Relaxed point defects in ScAg (Pm-3m)

Each is one defect in a periodic cell, named by the atoms that it adds and removes. Nearby atoms may have rearranged, and its site needn't be the most stable one. Unless it was free, the lattice is the bulk crystal's, which may come from another functional.

One Sc vacancy (Ag27Sc26), relaxed in PBEsol:
53
Lattice="10.1476 0 0 0 10.1476 0 0 0 10.1476" pbc="T T T"
Sc 3.283 0 0
Sc 6.865 0 0
Sc 0 3.283 0
Sc 3.395 3.395 0
Sc 6.752 3.395 0
Sc 3.395 6.752 0
Sc 6.752 6.752 0
Sc 0 6.865 0
Ag 5.074 1.644 1.644
Ag 1.644 5.074 1.644
Ag 8.504 5.074 1.644
Ag 5.074 8.504 1.644
Ag 1.749 1.749 1.749
Ag 8.399 1.749 1.749
Ag 5.074 5.074 1.739
Ag 1.749 8.399 1.749
Ag 8.399 8.399 1.749
Sc 0 0 3.283
Sc 3.395 0 3.395
Sc 6.752 0 3.395
Sc 0 3.395 3.395
Sc 3.378 3.378 3.378
Sc 6.769 3.378 3.378
Sc 0 6.752 3.395
Sc 3.378 6.769 3.378
Sc 6.769 6.769 3.378
Ag 1.644 1.644 5.074
Ag 8.504 1.644 5.074
Ag 5.074 1.739 5.074
Ag 1.739 5.074 5.074
Ag 5.074 5.074 5.074
Ag 8.409 5.074 5.074
Ag 5.074 8.409 5.074
Ag 1.644 8.504 5.074
Ag 8.504 8.504 5.074
Sc 3.395 0 6.752
Sc 6.752 0 6.752
Sc 0 3.395 6.752
Sc 3.378 3.378 6.769
Sc 6.769 3.378 6.769
Sc 0 6.752 6.752
Sc 3.378 6.769 6.769
Sc 6.769 6.769 6.769
Sc 0 0 6.865
Ag 1.749 1.749 8.399
Ag 8.399 1.749 8.399
Ag 5.074 5.074 8.409
Ag 1.749 8.399 8.399
Ag 8.399 8.399 8.399
Ag 5.074 1.644 8.504
Ag 1.644 5.074 8.504
Ag 8.504 5.074 8.504
Ag 5.074 8.504 8.504

One Ag vacancy (Ag26Sc27), relaxed in PBEsol:
53
Lattice="10.1476 0 0 0 10.1476 0 0 0 10.1476" pbc="T T T"
Sc 0.048 0.048 0.048
Sc 3.334 0.048 0.048
Sc 0.048 3.334 0.048
Sc 3.334 3.334 0.048
Sc 6.765 6.765 0.002
Ag 5.161 1.691 1.691
Ag 8.369 1.691 1.691
Ag 5.057 5.057 1.691
Ag 8.474 5.057 1.691
Ag 1.691 5.161 1.691
Ag 1.691 8.369 1.691
Ag 5.057 8.474 1.691
Ag 8.474 8.474 1.691
Sc 0.048 0.048 3.334
Sc 3.334 0.048 3.334
Sc 0.048 3.334 3.334
Sc 3.334 3.334 3.334
Sc 6.765 3.394 3.394
Sc 3.394 6.765 3.394
Sc 6.765 6.765 3.381
Sc 10.136 6.765 3.394
Sc 6.765 10.136 3.394
Ag 5.057 1.691 5.057
Ag 8.474 1.691 5.057
Ag 1.691 5.057 5.057
Ag 5.05 5.05 5.05
Ag 8.48 5.05 5.05
Ag 1.691 8.474 5.057
Ag 5.05 8.48 5.05
Ag 8.48 8.48 5.05
Ag 1.691 1.691 5.161
Sc 6.765 0.002 6.765
Sc 3.394 3.394 6.765
Sc 6.765 3.381 6.765
Sc 10.136 3.394 6.765
Sc 0.002 6.765 6.765
Sc 3.381 6.765 6.765
Sc 6.765 6.765 6.765
Sc 3.394 10.136 6.765
Sc 10.136 10.136 6.765
Ag 1.691 1.691 8.369
Ag 5.057 1.691 8.474
Ag 8.474 1.691 8.474
Ag 1.691 5.057 8.474
Ag 5.05 5.05 8.48
Ag 8.48 5.05 8.48
Ag 1.691 8.474 8.474
Ag 5.05 8.48 8.48
Ag 8.48 8.48 8.48
Sc 6.765 3.394 10.136
Sc 3.394 6.765 10.136
Sc 10.136 6.765 10.136
Sc 6.765 10.136 10.136
